Relaxed crystal structures

HfI2Br2 (P2/c), relaxed in r2SCAN+rVV10:
{"group": "P2/c", "cell": {"a": 7.054, "b": 7.873, "c": 6.963, "beta": 109.5}, "sites": [["Hf", "2e", 0, 0.1682, 0.25], ["I", "4g", 0.2402, 0.1223, 0.9956], ["Br", "4g", 0.2443, 0.3691, 0.4738]]}

Cs5I4Br (P4/m), relaxed in r2SCAN+rVV10:
{"group": "P4/m", "cell": {"a": 10.029, "c": 4.482}, "sites": [["Br", "1a", 0, 0, 0], ["I", "4j", 0.4021, 0.1977, 0], ["Cs", "4k", 0.0974, 0.2889, 0.5], ["Cs", "1d", 0.5, 0.5, 0.5]]}

Fr4IBr3 (Im-3m), relaxed in r2SCAN+rVV10:
{"group": "Im-3m", "cell": {"a": 8.84}, "sites": [["I", "2a", 0, 0, 0], ["Br", "6b", 0, 0.5, 0.5], ["Fr", "8c", 0.25, 0.25, 0.25]]}

Ra2IBr3 (Pmn21), relaxed in r2SCAN+rVV10:
{"group": "Pmn2_1", "cell": {"a": 5.105, "b": 8.655, "c": 10.24}, "sites": [["Ra", "2a", 0, 0.0021, 0.125], ["Ra", "2a", 0, 0.517, 0.3767], ["Br", "2a", 0, 0.8951, 0.4352], ["Br", "2a", 0, 0.3929, 0.0674], ["I", "2a", 0, 0.7798, 0.826], ["Br", "2a", 0, 0.2808, 0.6709]]}

RaBr2 (Pnma), relaxed in r2SCAN+rVV10:
{"group": "Pnma", "cell": {"a": 8.383, "b": 5.056, "c": 10.165}, "sites": [["Ra", "4c", 0.2476, 0.25, 0.1202], ["Br", "4c", 0.0318, 0.25, 0.8272], ["Br", "4c", 0.144, 0.25, 0.432]]}

Ra3IBr5 (Amm2), relaxed in r2SCAN+rVV10:
{"group": "Amm2", "cell": {"a": 5.03, "b": 15.158, "c": 8.722}, "sites": [["Ra", "2b", 0.5, 0, 0.003], ["Ra", "4d", 0, 0.3286, -0.0082], ["Br", "2a", 0, 0, 0.2507], ["Br", "4d", 0, 0.1263, 0.8662], ["I", "2b", 0.5, 0, 0.5827], ["Br", "4e", 0.5, 0.2943, 0.6997]]}

RaBr2 (P-62m), relaxed in r2SCAN+rVV10:
{"group": "P-62m", "cell": {"a": 8.677, "c": 4.943}, "sites": [["Ra", "1a", 0, 0, 0], ["Ra", "2d", "1/3", "2/3", 0.5], ["Br", "3f", 0.4105, 0, 0], ["Br", "3g", 0.7439, 0, 0.5]]}

RaBr2 (Fm-3m), relaxed in r2SCAN+rVV10:
{"group": "Fm-3m", "cell": {"a": 7.844}, "sites": [["Ra", "4a", 0, 0, 0], ["Br", "8c", 0.25, 0.25, 0.25]]}

Ra3IBr5 (Imm2), relaxed in r2SCAN+rVV10:
{"group": "Imm2", "cell": {"a": 5.612, "b": 16.877, "c": 7.953}, "sites": [["Ra", "2a", 0, 0, 0.985], ["Ra", "4d", 0, 0.328, 0.0092], ["I", "2b", 0, 0.5, 0.7508], ["Br", "2b", 0, 0.5, 0.244], ["Br", "4d", 0, 0.1672, 0.7532], ["Br", "4d", 0, 0.167, 0.2568]]}

Cs5I4Br (R-3m), relaxed in r2SCAN+rVV10:
{"group": "R-3m", "cell": {"a": 6.346, "c": 38.901}, "sites": [["Br", "3a", 0, 0, 0], ["I", "6c", 0, 0, 0.2005], ["I", "6c", 0, 0, 0.3993], ["Cs", "6c", 0, 0, 0.0977], ["Cs", "6c", 0, 0, 0.3017], ["Cs", "3b", 0, 0, 0.5]]}

Cs5I4Br (I4/m), relaxed in r2SCAN+rVV10:
{"group": "I4/m", "cell": {"a": 11.985, "c": 7.601}, "sites": [["Br", "2a", 0, 0, 0], ["I", "8h", 0.1985, 0.4051, 0], ["Cs", "2b", 0, 0, 0.5], ["Cs", "8h", 0.2884, 0.097, 0]]}
